Relaxed surfaces of Mn2CuIn (F-43m)

Miller indices refer to the conventional cell with roughly a = 6.3 Å. A slab's termination, or an adsorbate's site, needn't be the most stable one. Unless it was free, the lattice is the bulk crystal's, which may come from another functional.

A (100) slab (8 Cu, 8 In and 16 Mn atoms, net moment 0.4 μB), relaxed in r2SCAN with the first 12 atoms held:
32
Lattice="4.442 0 0 0 8.884 0 0 0 26.9039" pbc="T T F"
Mn 2.221 0 11.881
In 0 2.221 11.881
Mn 2.221 4.442 11.881
In 0 6.663 11.881
Cu 0 0 13.452
Mn 2.221 2.221 13.452
Cu 0 4.442 13.452
Mn 2.221 6.663 13.452
In 2.221 0 15.022
Mn 0 2.221 15.022
In 2.221 4.442 15.022
Mn 0 6.663 15.022
In 2.221 2.643 7.174
Cu 0 4.17 7.65
Mn 2.221 5.022 8.624
In 2.221 8.822 8.606
Mn 0 1.945 8.809
Mn 0 6.653 8.802
Mn 0 4.345 10.187
Cu 2.221 2.401 10.253
Mn 0 8.815 10.326
Cu 2.221 6.783 10.404
Cu 2.221 6.583 16.46
Cu 2.221 2.313 16.573
Mn 0 4.15 16.765
Mn 0 1.148 17.266
In 0 6.75 18.083
Mn 2.221 8.537 18.051
Mn 2.221 4.672 18.237
Mn 2.221 1.903 19.188
Cu 0 0.36 19.49
In 0 3.437 19.53

A (100) slab (4 Cu, 4 In and 8 Mn atoms, net moment 0.2 μB), relaxed in r2SCAN with the first 8 atoms held:
16
Lattice="4.442 0 0 0 4.442 0 0 0 25.3334" pbc="T T F"
Mn 2.221 0 10.311
In 0 2.221 10.311
Mn 0 0 11.881
Cu 2.221 2.221 11.881
In 2.221 0 13.452
Mn 0 2.221 13.452
Cu 0 0 15.022
Mn 2.221 2.221 15.022
In 2.221 0 7.02
Mn 0 2.221 7.19
Cu 0 0 8.747
Mn 2.221 2.221 8.708
Mn 2.221 0 16.609
In 0 2.221 16.608
Cu 2.221 2.221 17.952
Mn 0 0 18.305

A (110) slab (5 Cu, 5 In and 10 Mn atoms, net moment 0.4 μB), relaxed in r2SCAN:
20
Lattice="4.442 0 0 0 6.2819 0 0 0 23.224" pbc="T T F"
Mn 0 0.119 6.976
In 2.221 4.726 6.979
Mn 2.221 1.57 7.223
Cu 0 3.102 7.344
Mn 2.221 3.182 9.28
Mn 0 4.75 9.34
In 0 1.514 9.432
Cu 2.221 6.223 9.439
Mn 2.221 1.578 11.612
Cu 0 3.15 11.612
In 2.221 4.641 11.612
Mn 0 6.22 11.612
In 0 1.514 13.792
Cu 2.221 6.223 13.785
Mn 2.221 3.182 13.944
Mn 0 4.75 13.884
Cu 0 3.102 15.88
Mn 2.221 1.57 16.001
Mn 0 0.119 16.248
In 2.221 4.726 16.245

A (311) slab (12 Cu, 12 In and 24 Mn atoms, net moment 1.5 μB), relaxed in r2SCAN with the first 18 atoms held:
48
Lattice="7.6938 0 0 2.5646 8.5058 0 0 0 25.7045" pbc="T T F"
In 3.847 3.48 10.958
In 5.129 7.733 10.958
Mn 0 0 11.432
Mn 1.282 4.253 11.432
Mn 5.129 0.773 11.905
Mn 6.411 5.026 11.905
Cu 2.565 1.547 12.379
Cu 3.847 5.799 12.379
In 7.694 2.32 12.852
In 8.976 6.573 12.852
Mn 5.129 3.093 13.326
Mn 6.411 7.346 13.326
Mn 2.565 3.866 13.799
Mn 3.847 8.119 13.799
Cu 6.411 0.387 14.273
Cu 7.694 4.64 14.273
In 3.847 1.16 14.746
In 5.129 5.413 14.746
In 3.99 5.82 7.08
Mn 2.182 1.751 7.552
Mn 9.12 6.508 7.911
Mn 4.904 3.131 8.159
Mn 6.393 7.335 8.153
Cu 2.52 4.053 8.694
Cu 3.839 8.072 8.67
In 6.512 0.621 8.805
In 7.601 4.38 8.826
Mn 3.888 1.111 9.516
Mn 5.167 5.416 9.558
Mn 1.281 1.947 10.036
Mn 2.617 6.209 10.154
Cu 7.739 6.926 10.415
Cu 6.375 2.704 10.521
Mn 7.743 7.012 15.536
Mn 1.224 2.624 15.598
Mn 6.264 2.674 15.638
Mn 2.2 5.616 15.578
Cu 3.716 3.5 16
Cu 5.425 7.674 16.247
In 2.875 8.45 16.62
Mn 6.982 4.966 17.035
Mn 5.263 0.492 17.231
Mn 2.716 1.441 17.535
Mn 4.142 5.798 17.501
Cu 9.027 6.603 17.701
Cu 7.587 2.345 17.778
In 1.879 4.072 18.152
In 5.057 3.144 18.333

A (331) slab (16 Cu, 16 In and 32 Mn atoms, net moment 1.3 μB), relaxed in r2SCAN with the first 22 atoms held:
64
Lattice="8.884 0 0 2.221 9.6811 0 0 0 25.8694" pbc="T T F"
Cu 4.442 4.076 11.133
Cu 8.884 4.076 11.133
Mn 2.221 2.548 11.494
Mn 6.663 2.548 11.494
Mn 4.442 1.019 11.854
Mn 8.884 1.019 11.854
In 4.442 9.172 12.214
In 8.884 9.172 12.214
Cu 2.221 7.643 12.574
Cu 6.663 7.643 12.574
Mn 4.442 6.114 12.935
Mn 8.884 6.114 12.935
Mn 2.221 4.586 13.295
Mn 6.663 4.586 13.295
In 4.442 3.057 13.655
In 8.884 3.057 13.655
Cu 2.221 1.529 14.016
Cu 6.663 1.529 14.016
Mn 0 0 14.376
Mn 4.442 0 14.376
Mn 4.442 8.153 14.736
Mn 8.884 8.153 14.736
In 8.863 7.086 6.78
Mn 2.214 1.168 7.502
In 4.437 8.077 7.746
Mn 7.289 9.223 7.683
Mn 10.454 9.215 7.685
Cu 2.203 6.634 8.4
Cu 6.656 6.617 8.413
Mn 8.879 5.047 8.701
Mn 4.42 5.134 8.67
Mn 2.212 3.686 8.75
Mn 6.644 3.708 8.884
In 8.86 2.044 9.146
In 4.44 2.047 9.16
Cu 6.652 0.524 9.645
Mn 8.877 7.544 9.644
Cu 2.206 0.554 9.894
Mn 2.322 8.721 10.121
Mn 6.544 8.726 10.117
Mn 4.436 7.106 10.379
In 2.123 5.631 10.796
In 6.771 5.678 10.829
In 2.2 6.599 15.086
In 6.684 6.57 15.057
Cu 4.436 5.128 15.353
Cu 8.885 5.017 15.482
Mn 2.272 3.634 15.715
Mn 6.607 3.627 15.702
Mn 8.885 2.115 16.202
Mn 4.438 1.947 16.355
Cu 6.66 8.524 16.738
In 6.662 0.34 16.831
In 2.224 0.333 16.87
Cu 2.224 8.538 16.882
Mn 4.439 7.072 17.196
Mn 8.887 7.089 17.196
Mn 2.209 5.714 17.727
Mn 6.677 5.72 17.704
Cu 2.165 2.739 17.992
Cu 6.719 2.737 17.979
In 4.445 4.179 18.016
In 8.881 4.196 18.264
Mn 8.878 1.137 18.517

A (100) slab (16 Cu, 16 In and 32 Mn atoms, net moment 2.4 μB), relaxed in r2SCAN with the first 24 atoms held:
64
Lattice="4.442 0 0 0 17.768 0 0 0 26.9039" pbc="T T F"
Mn 2.221 0 11.881
In 0 2.221 11.881
Mn 2.221 4.442 11.881
In 0 6.663 11.881
Mn 2.221 8.884 11.881
In 0 11.105 11.881
Mn 2.221 13.326 11.881
In 0 15.547 11.881
Cu 0 0 13.452
Mn 2.221 2.221 13.452
Cu 0 4.442 13.452
Mn 2.221 6.663 13.452
Cu 0 8.884 13.452
Mn 2.221 11.105 13.452
Cu 0 13.326 13.452
Mn 2.221 15.547 13.452
In 2.221 0 15.022
Mn 0 2.221 15.022
In 2.221 4.442 15.022
Mn 0 6.663 15.022
In 2.221 8.884 15.022
Mn 0 11.105 15.022
In 2.221 13.326 15.022
Mn 0 15.547 15.022
In 2.221 7.064 7.029
In 2.221 2.632 7.068
In 2.221 11.419 7.128
Cu 0 4.214 7.603
Cu 0 8.728 7.583
Cu 0 13.042 7.627
In 2.221 17.763 8.622
Mn 2.221 13.769 8.659
Mn 0 2.006 8.801
Mn 2.221 4.829 8.781
Mn 0 6.536 8.847
Mn 0 15.502 8.79
Mn 2.221 9.183 8.85
Mn 0 10.914 8.925
Mn 0 4.319 10.247
Mn 0 13.262 10.226
Cu 2.221 2.41 10.254
Cu 2.221 6.884 10.299
Mn 0 8.755 10.299
Cu 2.221 11.358 10.276
Mn 0 17.703 10.306
Cu 2.221 15.66 10.353
Cu 2.221 15.651 16.549
Cu 2.221 2.256 16.574
Mn 0 4.463 16.65
Cu 2.221 6.603 16.562
Cu 2.221 11.021 16.563
Mn 0 9.115 16.672
Mn 0 17.697 16.651
Mn 0 12.035 17.41
Mn 2.221 13.483 18.024
In 0 15.283 18.05
Mn 2.221 0.073 18.124
Mn 2.221 4.455 18.162
Mn 2.221 8.721 18.151
In 0 2.204 18.289
In 0 6.754 18.266
Cu 0 9.982 18.949
Mn 2.221 11.191 19.286
In 0 12.916 20.06
